Relaxed structures: P4/nmm LaOF(100) on P21/m In6S7(100)

3 cells of LaOF(100) on 1 of In6S7(100), with [010] along [010]; the film is strained by −1.0% and −4.3% in the plane and +2.9% along its normal. The learned potential PET-MAD placed the film on the substrate, for up to three pairs of terminations. DFT then relaxed up to 6 Å on each side of the interface, with the rest of the substrate held and the rest of the film rigid, and the same atoms of each slab alone.

The interface (27 F, 36 In, 27 La, 27 O and 42 S atoms), relaxed in r2SCAN+rVV10:
159
Lattice="3.8858 0 0 0 17.2124 0 0 0 60.48" pbc="T T F"
S 2.257 5.088 7.368
In 2.748 1.835 7.879
S 2.956 14.369 7.985
In 0.33 5.202 8.84
In 2.922 12.339 9.242
S 2.922 9.79 9.381
S 1.029 0.164 9.747
In 2.953 15.68 10.083
S 3.18 3.328 10.357
S 0.859 6.584 10.845
S 0.981 12.489 10.82
In 0.978 9.935 11.051
In 0.981 1.917 11.703
In 2.839 5.446 12.185
In 2.917 14.372 12.559
S 2.914 0.894 12.985
S 2.914 11.964 13.416
S 0.971 4.009 13.453
In 0.971 8.779 13.575
S 2.914 7.221 14.105
S 0.971 14.934 14.137
In 2.914 2.609 14.863
In 0.971 12.507 15.115
S 0.971 9.977 15.901
S 0.971 1.334 16.082
In 2.914 16.22 16.132
S 2.914 4.317 16.734
In 0.971 6.644 16.684
S 2.914 12.887 16.915
In 2.914 10.357 17.701
In 0.971 3.042 17.954
S 2.914 7.931 18.68
S 0.971 15.643 18.712
In 2.914 14.085 19.241
S 2.914 1.643 19.363
S 0.971 10.9 19.4
S 0.971 4.757 19.831
In 0.971 8.52 20.278
In 0.971 0.131 20.671
In 2.914 3.636 21.079
In 2.914 12.46 21.472
S 2.914 16.223 21.918
S 2.914 10.08 22.349
S 0.971 2.125 22.386
In 0.971 6.895 22.509
S 2.914 5.337 23.038
S 0.971 13.05 23.07
In 2.914 0.725 23.796
In 0.971 10.623 24.048
S 0.971 8.093 24.835
S 0.971 16.663 25.015
In 2.914 14.336 25.065
In 0.971 4.76 25.617
S 2.914 2.433 25.668
S 2.914 11.003 25.848
In 2.914 8.473 26.635
In 0.971 1.159 26.887
S 2.914 6.047 27.613
S 0.971 13.759 27.645
In 2.914 12.201 28.174
S 0.971 9.016 28.333
S 2.914 16.972 28.297
S 0.921 2.833 28.817
In 0.971 6.636 29.16
In 0.932 15.546 29.583
In 2.873 1.775 30.111
In 2.909 11.247 30.817
S 2.848 14.323 30.841
S 2.921 8.62 30.959
S 1.204 0.294 31.401
In 0.996 5.212 31.518
S 2.946 3.644 31.979
In 0.973 8.732 32.507
S 0.956 11.278 32.544
In 2.303 15.679 32.885
S 1.176 6.601 33.641
S 0.359 15.313 34.297
In 1.67 3.408 34.744
O 2.309 4.819 36.289
O 2.34 10.674 36.367
La 0.397 11.922 36.426
La 0.41 0.291 36.522
F 2.402 2.018 36.514
La 0.321 6.227 36.513
F 2.287 7.674 36.605
F 2.339 13.457 36.575
O 2.352 16.408 36.569
La 2.33 9.449 38.397
F 0.41 2.021 38.52
La 2.339 3.623 38.515
O 0.387 4.963 38.456
F 0.373 7.761 38.525
O 0.392 10.742 38.45
F 0.402 13.465 38.541
La 2.348 15.079 38.491
O 0.406 16.409 38.553
La 0.402 0.384 40.61
F 2.347 2.058 40.579
O 2.337 4.841 40.567
La 0.394 6.167 40.605
F 2.334 7.758 40.597
O 2.339 10.56 40.571
La 0.397 11.873 40.593
F 2.341 13.496 40.621
O 2.346 16.31 40.616
F 0.4 1.998 42.679
La 2.341 3.64 42.676
O 0.4 4.931 42.677
F 0.4 7.736 42.679
La 2.341 9.378 42.676
O 0.4 10.669 42.677
F 0.4 13.473 42.679
La 2.341 15.115 42.676
O 0.4 16.406 42.677
La 0.399 0.387 44.766
F 2.342 2.028 44.765
O 2.341 4.832 44.766
La 0.399 6.124 44.766
F 2.342 7.766 44.765
O 2.341 10.57 44.766
La 0.399 11.862 44.766
F 2.342 13.503 44.765
O 2.341 16.308 44.766
F 0.4 1.998 46.854
La 2.341 3.64 46.852
O 0.4 4.931 46.852
F 0.4 7.736 46.854
La 2.341 9.378 46.852
O 0.4 10.669 46.852
F 0.4 13.473 46.854
La 2.341 15.115 46.852
O 0.4 16.406 46.852
La 0.398 0.397 48.916
F 2.343 2.035 48.94
O 2.341 4.83 48.947
La 0.398 6.135 48.916
F 2.343 7.772 48.94
O 2.341 10.568 48.947
La 0.398 11.872 48.916
F 2.343 13.51 48.94
O 2.341 16.305 48.947
F 0.401 2.018 51.014
O 0.4 4.987 51.04
F 0.401 7.756 51.014
O 0.4 10.724 51.04
F 0.401 13.493 51.014
O 0.4 16.462 51.04
La 2.342 3.665 51.104
La 2.342 9.402 51.104
La 2.342 15.14 51.104
La 0.398 0.433 53.01
F 2.342 2.026 53.026
La 0.398 6.17 53.01
F 2.342 7.764 53.026
La 0.398 11.908 53.01
F 2.342 13.501 53.026
O 2.34 4.958 53.108
O 2.34 10.696 53.108
O 2.34 16.433 53.108

The strained slab of P4/nmm LaOF(100) alone (27 F, 27 La and 27 O atoms), relaxed in r2SCAN+rVV10:
81
Lattice="3.8858 0 0 0 17.2124 0 0 0 30.24" pbc="T T F"
O 2.356 4.992 6.79
F 2.356 7.783 6.85
O 2.356 10.73 6.791
F 2.356 13.521 6.85
O 2.356 16.468 6.791
La 0.413 0.455 6.91
F 2.356 2.046 6.851
La 0.413 6.191 6.912
La 0.413 11.929 6.911
La 2.356 3.674 8.784
La 2.356 9.412 8.784
La 2.356 15.149 8.784
F 0.413 2.036 8.88
O 0.413 4.994 8.856
F 0.413 7.774 8.881
O 0.413 10.731 8.856
F 0.413 13.511 8.88
O 0.413 16.469 8.856
F 2.356 2.045 10.942
O 2.356 4.842 10.938
F 2.356 7.782 10.942
O 2.356 10.58 10.938
F 2.356 13.52 10.942
O 2.356 16.317 10.938
La 0.413 0.417 10.971
La 0.413 6.154 10.971
La 0.413 11.892 10.971
F 0.413 2.008 13.032
La 2.355 3.65 13.029
O 0.414 4.941 13.03
F 0.413 7.745 13.032
La 2.355 9.388 13.029
O 0.414 10.679 13.03
F 0.413 13.483 13.032
La 2.355 15.125 13.029
O 0.414 16.416 13.03
La 0.412 0.397 15.119
F 2.356 2.038 15.118
O 2.355 4.842 15.119
La 0.412 6.134 15.119
F 2.356 7.775 15.118
O 2.355 10.58 15.119
La 0.412 11.872 15.119
F 2.356 13.513 15.118
O 2.355 16.317 15.119
F 0.413 2.008 17.207
La 2.355 3.65 17.205
O 0.414 4.941 17.205
F 0.413 7.745 17.207
La 2.355 9.388 17.205
O 0.414 10.679 17.205
F 0.413 13.483 17.207
La 2.355 15.125 17.205
O 0.414 16.416 17.205
La 0.412 0.407 19.269
F 2.357 2.045 19.293
O 2.355 4.84 19.3
La 0.412 6.144 19.269
F 2.357 7.782 19.293
O 2.355 10.578 19.3
La 0.412 11.882 19.269
F 2.357 13.52 19.293
O 2.355 16.315 19.3
F 0.415 2.028 21.367
O 0.413 4.997 21.393
F 0.415 7.766 21.367
O 0.413 10.734 21.393
F 0.415 13.503 21.367
O 0.413 16.472 21.393
La 2.355 3.675 21.456
La 2.355 9.412 21.456
La 2.355 15.15 21.456
La 0.412 0.443 23.362
F 2.356 2.036 23.379
La 0.412 6.18 23.362
F 2.356 7.774 23.379
La 0.412 11.918 23.362
F 2.356 13.511 23.379
O 2.354 4.968 23.461
O 2.354 10.706 23.461
O 2.354 16.443 23.461

The interface (27 F, 36 In, 27 La, 27 O and 42 S atoms), relaxed in r2SCAN+rVV10:
159
Lattice="3.8858 0 0 0 17.2124 0 0 0 60.48" pbc="T T F"
S 0.864 11.903 7.075
S 2.322 5.773 7.334
In 0.778 9.01 7.384
In 0.373 5.335 8.726
In 2.818 12.104 8.657
S 1.019 0.325 9.644
S 2.854 9.769 9.744
S 3.065 3.527 10.266
S 0.969 12.912 10.443
In 2.962 16.423 10.748
S 0.85 6.712 10.804
In 0.907 10.511 11.3
In 0.986 2.16 11.515
In 2.806 5.522 11.978
In 2.893 14.264 12.384
S 2.914 0.894 12.859
S 0.971 4.009 13.327
S 2.914 11.964 13.29
In 0.971 8.779 13.45
S 2.914 7.221 13.979
S 0.971 14.934 14.011
In 2.914 2.609 14.737
In 0.971 12.507 14.989
S 0.971 9.977 15.776
S 0.971 1.334 15.956
In 2.914 16.22 16.006
S 2.914 4.317 16.609
In 0.971 6.644 16.558
S 2.914 12.887 16.789
In 2.914 10.357 17.576
In 0.971 3.042 17.828
S 2.914 7.931 18.554
S 0.971 15.643 18.586
In 2.914 14.085 19.115
S 2.914 1.643 19.238
S 0.971 10.9 19.275
S 0.971 4.757 19.705
In 0.971 8.52 20.152
In 0.971 0.131 20.545
In 2.914 3.636 20.953
In 2.914 12.46 21.346
S 2.914 16.223 21.793
S 2.914 10.08 22.224
S 0.971 2.125 22.26
In 0.971 6.895 22.383
S 2.914 5.337 22.912
S 0.971 13.05 22.944
In 2.914 0.725 23.67
In 0.971 10.623 23.922
S 0.971 8.093 24.709
In 2.914 14.336 24.939
S 0.971 16.663 24.889
S 2.914 2.433 25.542
In 0.971 4.76 25.492
S 2.914 11.003 25.723
In 2.914 8.473 26.509
In 0.971 1.159 26.761
S 2.914 6.047 27.487
S 0.971 13.759 27.519
In 2.914 12.201 28.048
S 0.971 9.016 28.208
S 2.914 16.972 28.171
S 1.002 2.715 28.841
In 0.897 6.724 29.156
In 1.093 15.42 29.472
In 2.936 1.51 30.118
In 2.841 10.543 30.253
S 3.057 14.201 30.661
In 0.983 4.547 30.821
S 2.966 8.07 31.016
S 0.857 0.095 31.309
S 0.905 11.208 31.771
S 2.916 3.393 31.947
In 0.7 8.932 32.812
In 3.703 15.391 32.755
S 1.767 15.074 34.187
S 2.58 8.827 34.405
In 3.856 11.869 35.247
O 0.102 10.645 37.078
F 0.059 13.456 37.199
F 0.082 2.066 37.319
La 2.027 3.644 37.327
O 0.086 4.855 37.267
La 2.034 9.256 37.33
La 2.003 15.181 37.274
O 0.059 16.331 37.28
F 0.098 7.829 37.451
La 0.07 0.423 39.241
O 2.033 10.57 39.249
F 2.018 2.058 39.332
O 2.029 4.805 39.32
La 0.086 6.105 39.271
La 0.087 11.902 39.258
F 2.022 13.511 39.265
O 2.011 16.321 39.317
F 2.033 7.771 39.371
F 0.078 13.487 41.346
F 0.081 2.027 41.405
La 2.025 3.642 41.421
O 0.083 4.96 41.402
F 0.085 7.784 41.41
La 2.028 9.391 41.404
O 0.086 10.713 41.356
La 2.019 15.152 41.393
O 0.076 16.441 41.396
La 0.08 0.422 43.474
F 2.024 2.065 43.477
O 2.025 4.869 43.475
La 0.08 6.16 43.474
F 2.024 7.802 43.477
O 2.025 10.607 43.475
La 0.08 11.898 43.474
F 2.024 13.54 43.477
O 2.025 16.344 43.475
F 0.081 2.035 45.563
La 2.023 3.676 45.564
O 0.08 4.968 45.564
F 0.081 7.772 45.563
La 2.023 9.414 45.564
O 0.08 10.705 45.564
F 0.081 13.51 45.563
La 2.023 15.151 45.564
O 0.08 16.443 45.564
La 0.08 0.422 47.65
La 0.08 6.16 47.65
La 0.08 11.898 47.65
F 2.024 2.065 47.652
O 2.025 4.869 47.65
F 2.024 7.802 47.652
O 2.025 10.607 47.65
F 2.024 13.54 47.652
O 2.025 16.344 47.65
F 0.082 2.028 49.738
La 2.023 3.666 49.714
O 0.08 4.97 49.745
F 0.082 7.766 49.738
La 2.023 9.403 49.714
O 0.08 10.708 49.745
F 0.082 13.503 49.738
La 2.023 15.141 49.714
O 0.08 16.445 49.745
F 2.026 2.045 51.812
O 2.024 4.814 51.838
F 2.026 7.782 51.812
O 2.024 10.551 51.838
F 2.026 13.52 51.812
O 2.024 16.289 51.838
La 0.08 0.398 51.901
La 0.08 6.136 51.901
La 0.08 11.873 51.901
F 0.081 2.037 53.824
La 2.023 3.63 53.807
F 0.081 7.774 53.824
La 2.023 9.367 53.807
F 0.081 13.511 53.824
La 2.023 15.105 53.807
O 0.079 4.842 53.905
O 0.079 10.579 53.905
O 0.079 16.317 53.905

The interface (27 F, 36 In, 27 La, 27 O and 42 S atoms), relaxed in r2SCAN+rVV10:
159
Lattice="3.8858 0 0 0 17.2124 0 0 0 60.48" pbc="T T F"
In 1.604 8.182 7.165
S 2.642 5.654 7.403
S 2.95 14.439 7.847
In 0.734 5.016 8.891
In 2.924 12.444 9.097
S 2.963 9.79 9.224
S 1.01 0.207 9.602
In 2.95 15.823 9.947
S 3.119 3.475 10.219
S 0.984 12.449 10.661
S 1.001 6.647 10.767
In 1.03 9.939 10.959
In 0.937 1.861 11.534
In 2.936 5.43 12.053
In 2.915 14.412 12.401
S 2.914 0.894 12.858
S 0.971 4.009 13.326
S 2.914 11.964 13.289
In 0.971 8.779 13.448
S 2.914 7.221 13.978
S 0.971 14.934 14.01
In 2.914 2.609 14.735
In 0.971 12.507 14.988
S 0.971 9.977 15.774
S 0.971 1.334 15.955
In 2.914 16.22 16.005
S 2.914 4.317 16.607
In 0.971 6.644 16.557
S 2.914 12.887 16.788
In 2.914 10.357 17.574
In 0.971 3.042 17.826
S 2.914 7.931 18.552
S 0.971 15.643 18.584
In 2.914 14.085 19.114
S 2.914 1.643 19.236
S 0.971 10.9 19.273
S 0.971 4.757 19.704
In 0.971 8.52 20.15
In 0.971 0.131 20.544
In 2.914 3.636 20.951
In 2.914 12.46 21.345
S 2.914 16.223 21.791
S 2.914 10.08 22.222
S 0.971 2.125 22.259
In 0.971 6.895 22.381
S 2.914 5.337 22.911
S 0.971 13.05 22.943
In 2.914 0.725 23.669
In 0.971 10.623 23.921
S 0.971 8.093 24.707
In 2.914 14.336 24.938
S 0.971 16.663 24.888
S 2.914 2.433 25.54
In 0.971 4.76 25.49
S 2.914 11.003 25.721
In 2.914 8.473 26.507
In 0.971 1.159 26.76
S 2.914 6.047 27.485
S 0.971 13.759 27.517
In 2.914 12.201 28.047
S 0.971 9.016 28.206
S 2.914 16.972 28.169
S 0.966 2.998 28.504
In 0.971 6.585 29.086
In 0.969 15.506 29.428
In 2.908 2.015 29.8
In 2.912 11.004 30.624
S 2.913 8.427 30.842
S 2.911 14.442 30.781
S 0.973 0.418 31.05
In 0.974 5.117 31.502
S 2.917 3.501 31.855
In 0.968 8.529 32.423
S 0.968 11.083 32.351
In 2.901 16.375 32.388
S 1.011 6.46 33.638
S 0.953 15.896 33.94
In 2.883 13.813 34.88
O 2.86 3.882 36.637
La 0.915 5.116 36.635
O 2.86 9.6 36.611
O 2.869 15.204 36.593
La 0.916 10.749 36.719
F 2.866 0.853 36.802
F 2.861 6.67 36.831
La 0.923 16.616 36.82
F 2.858 12.393 36.896
La 2.861 2.666 38.634
O 0.918 3.954 38.702
La 2.86 8.291 38.663
O 0.917 9.64 38.704
O 0.921 15.377 38.745
F 0.92 0.972 38.778
F 0.917 6.709 38.769
F 0.919 12.431 38.791
La 2.863 14.036 38.794
F 2.862 0.973 40.842
O 2.861 3.78 40.811
La 0.918 5.09 40.819
F 2.861 6.728 40.828
O 2.861 9.517 40.811
La 0.918 10.801 40.832
F 2.861 12.465 40.839
O 2.863 15.27 40.829
La 0.919 16.6 40.863
F 0.918 0.95 42.912
La 2.86 2.592 42.91
O 0.919 3.883 42.91
F 0.918 6.688 42.912
La 2.86 8.33 42.91
O 0.919 9.621 42.91
F 0.918 12.425 42.912
La 2.86 14.067 42.91
O 0.919 15.358 42.91
F 2.861 0.98 44.999
O 2.86 3.785 44.999
La 0.918 5.076 44.999
F 2.861 6.718 44.999
O 2.86 9.522 44.999
La 0.918 10.814 44.999
F 2.861 12.455 44.999
O 2.86 15.259 44.999
La 0.918 16.551 44.999
F 0.918 0.95 47.088
La 2.86 2.592 47.085
O 0.919 3.883 47.086
F 0.918 6.688 47.088
La 2.86 8.33 47.085
O 0.919 9.621 47.086
F 0.918 12.425 47.088
La 2.86 14.067 47.085
O 0.919 15.358 47.086
La 0.917 5.087 49.149
La 0.917 10.824 49.149
La 0.917 16.562 49.149
F 2.862 0.987 49.173
O 2.86 3.782 49.18
F 2.862 6.724 49.173
O 2.86 9.52 49.18
F 2.862 12.462 49.173
O 2.86 15.257 49.18
F 0.92 0.97 51.247
F 0.92 6.708 51.247
F 0.92 12.445 51.247
La 2.86 2.617 51.337
O 0.919 3.939 51.274
La 2.86 8.354 51.337
O 0.919 9.676 51.274
La 2.86 14.092 51.337
O 0.919 15.414 51.274
La 0.917 5.122 53.243
La 0.917 10.86 53.243
La 0.917 16.598 53.243
F 2.861 0.979 53.259
O 2.859 3.911 53.341
F 2.861 6.716 53.259
O 2.859 9.648 53.341
F 2.861 12.454 53.259
O 2.859 15.386 53.341
